Relaxed crystal structures

BiScTe3 (R3m), relaxed in r2SCAN+rVV10:
{"group": "R3m", "cell": {"a": 4.248, "c": 30.965}, "sites": [["Bi", "3a", 0, 0, 0], ["Sc", "3a", 0, 0, 0.2038], ["Te", "3a", 0, 0, 0.3895], ["Te", "3a", 0, 0, 0.5946], ["Te", "3a", 0, 0, 0.8221]]}

ErBiTe3 (R3m), relaxed in r2SCAN+rVV10:
{"group": "R3m", "cell": {"a": 4.339, "c": 31.295}, "sites": [["Er", "3a", 0, 0, 0], ["Bi", "3a", 0, 0, 0.2028], ["Te", "3a", 0, 0, 0.3842], ["Te", "3a", 0, 0, 0.6062], ["Te", "3a", 0, 0, 0.8153]]}

HoSbTe3 (R3m), relaxed in r2SCAN+rVV10:
{"group": "R3m", "cell": {"a": 4.296, "c": 31.022}, "sites": [["Ho", "3a", 0, 0, 0], ["Sb", "3a", 0, 0, 0.2031], ["Te", "3a", 0, 0, 0.3861], ["Te", "3a", 0, 0, 0.6047], ["Te", "3a", 0, 0, 0.8171]]}

BiInTe3 (P21/m), relaxed in r2SCAN+rVV10:
{"group": "P2_1/m", "cell": {"a": 8.136, "b": 4.28, "c": 11.215, "beta": 89.6}, "sites": [["Bi", "2e", 0.2075, 0.25, 0.4351], ["In", "2e", 0.4416, 0.25, 0.8756], ["Te", "2e", 0.0151, 0.25, 0.6734], ["Te", "2e", 0.5078, 0.25, 0.6381], ["Te", "2e", 0.7371, 0.25, 0.0193]]}

SnSiTe3 (P-31m), relaxed in r2SCAN+rVV10:
{"group": "P-31m", "cell": {"a": 7.101, "c": 7.207}, "sites": [["Sn", "2c", "1/3", "2/3", 0], ["Si", "2e", 0, 0, 0.1614], ["Te", "6k", 0.3351, 0, 0.2737]]}

Si2Te3 (P-31m), relaxed in r2SCAN+rVV10:
{"group": "P-31m", "cell": {"a": 6.781, "c": 7.106}, "sites": [["Si", "2c", "1/3", "2/3", 0], ["Si", "2e", 0, 0, 0.1609], ["Te", "6k", 0.3569, 0, 0.744]]}
